Relaxed crystal structures

CsNbCl6 (C2/c), relaxed in HSEsol:
{"group": "C2/c", "cell": {"a": 12.176, "b": 6.388, "c": 12.33, "beta": 101.88}, "sites": [["Cs", "4e", 0, 0.1073, 0.25], ["Nb", "4c", 0.25, 0.25, 0], ["Cl", "8f", 0.0825, 0.3874, 0.8962], ["Cl", "8f", 0.1525, 0.0485, 0.5371], ["Cl", "8f", 0.2143, 0.4119, 0.1598]]}

CsTaCl6 (C2/c), relaxed in HSEsol:
{"group": "C2/c", "cell": {"a": 12.234, "b": 6.404, "c": 12.37, "beta": 101.82}, "sites": [["Cs", "4e", 0, 0.1095, 0.25], ["Ta", "4c", 0.25, 0.25, 0], ["Cl", "8f", 0.0834, 0.3869, 0.8965], ["Cl", "8f", 0.1526, 0.047, 0.5373], ["Cl", "8f", 0.2147, 0.4121, 0.1592]]}

RbTaCl6 (C2/c), relaxed in HSEsol:
{"group": "C2/c", "cell": {"a": 12.004, "b": 6.296, "c": 12.12, "beta": 101.72}, "sites": [["Rb", "4e", 0, 0.0989, 0.25], ["Ta", "4c", 0.25, 0.25, 0], ["Cl", "8f", 0.0815, 0.3946, 0.8951], ["Cl", "8f", 0.1486, 0.0523, 0.5339], ["Cl", "8f", 0.2137, 0.4086, 0.164]]}

CsTaBr6 (C2/c), relaxed in HSEsol:
{"group": "C2/c", "cell": {"a": 12.699, "b": 6.698, "c": 12.889, "beta": 101.71}, "sites": [["Cs", "4e", 0, 0.0956, 0.25], ["Ta", "4c", 0.25, 0.25, 0], ["Br", "8f", 0.0781, 0.3906, 0.8959], ["Br", "8f", 0.1517, 0.0566, 0.5363], ["Br", "8f", 0.213, 0.4103, 0.1643]]}

CsTaCl6 (F-43m), relaxed in r2SCAN:
{"group": "F-43m", "cell": {"a": 10.364}, "sites": [["Cs", "4c", 0.25, 0.25, 0.25], ["Ta", "4a", 0, 0, 0], ["Cl", "24f", 0.2279, 0, 0]]}

CsTaCl6 (P63mc), relaxed in r2SCAN:
{"group": "P6_3mc", "cell": {"a": 7.337, "c": 12.009}, "sites": [["Cs", "2b", "1/3", "2/3", 0.625], ["Ta", "2b", "1/3", "2/3", 0.2501], ["Cl", "6c", 0.1814, 0.8186, 0.1367], ["Cl", "6c", 0.485, 0.515, 0.3637]]}

FrTaCl6 (C2/c), relaxed in HSEsol:
{"group": "C2/c", "cell": {"a": 12.353, "b": 6.478, "c": 12.489, "beta": 102.04}, "sites": [["Fr", "4e", 0, 0.1161, 0.25], ["Ta", "4c", 0.25, 0.25, 0], ["Cl", "8f", 0.0836, 0.3814, 0.8972], ["Cl", "8f", 0.1554, 0.0443, 0.5391], ["Cl", "8f", 0.2154, 0.4127, 0.1571]]}

CsTaCl6 (P42/mcm), relaxed in r2SCAN:
{"group": "P4_2/mcm", "cell": {"a": 6.686, "c": 12.617}, "sites": [["Cs", "2d", 0.5, 0.5, 0.25], ["Ta", "2a", 0, 0, 0], ["Cl", "4j", 0.2508, 0.2508, 0.5], ["Cl", "8o", 0.175, 0.175, 0.1324]]}

CsTaCl6 (P63mc), relaxed in HSEsol:
{"group": "P6_3mc", "cell": {"a": 7.307, "c": 11.965}, "sites": [["Cs", "2b", "1/3", "2/3", 0.625], ["Ta", "2b", "1/3", "2/3", 0.2503], ["Cl", "6c", 0.1821, 0.8179, 0.1371], ["Cl", "6c", 0.4845, 0.5155, 0.3632]]}

FrTaCl6 (P63mc), relaxed in HSEsol:
{"group": "P6_3mc", "cell": {"a": 7.385, "c": 12.08}, "sites": [["Fr", "2b", "1/3", "2/3", 0.625], ["Ta", "2b", "1/3", "2/3", 0.2501], ["Cl", "6c", 0.1838, 0.8162, 0.138], ["Cl", "6c", 0.4829, 0.5171, 0.362]]}

FrTaCl6 (R-3), relaxed in HSEsol:
{"group": "R-3", "cell": {"a": 9.657, "c": 9.072}, "sites": [["Fr", "3b", 0, 0, 0.5], ["Ta", "3a", 0, 0, 0], ["Cl", "18f", 0.1659, 0.2185, 0.1497]]}

FrTaCl6 (F-43m), relaxed in HSEsol:
{"group": "F-43m", "cell": {"a": 10.442}, "sites": [["Fr", "4c", 0.25, 0.25, 0.25], ["Ta", "4a", 0, 0, 0], ["Cl", "24f", 0.2244, 0, 0]]}
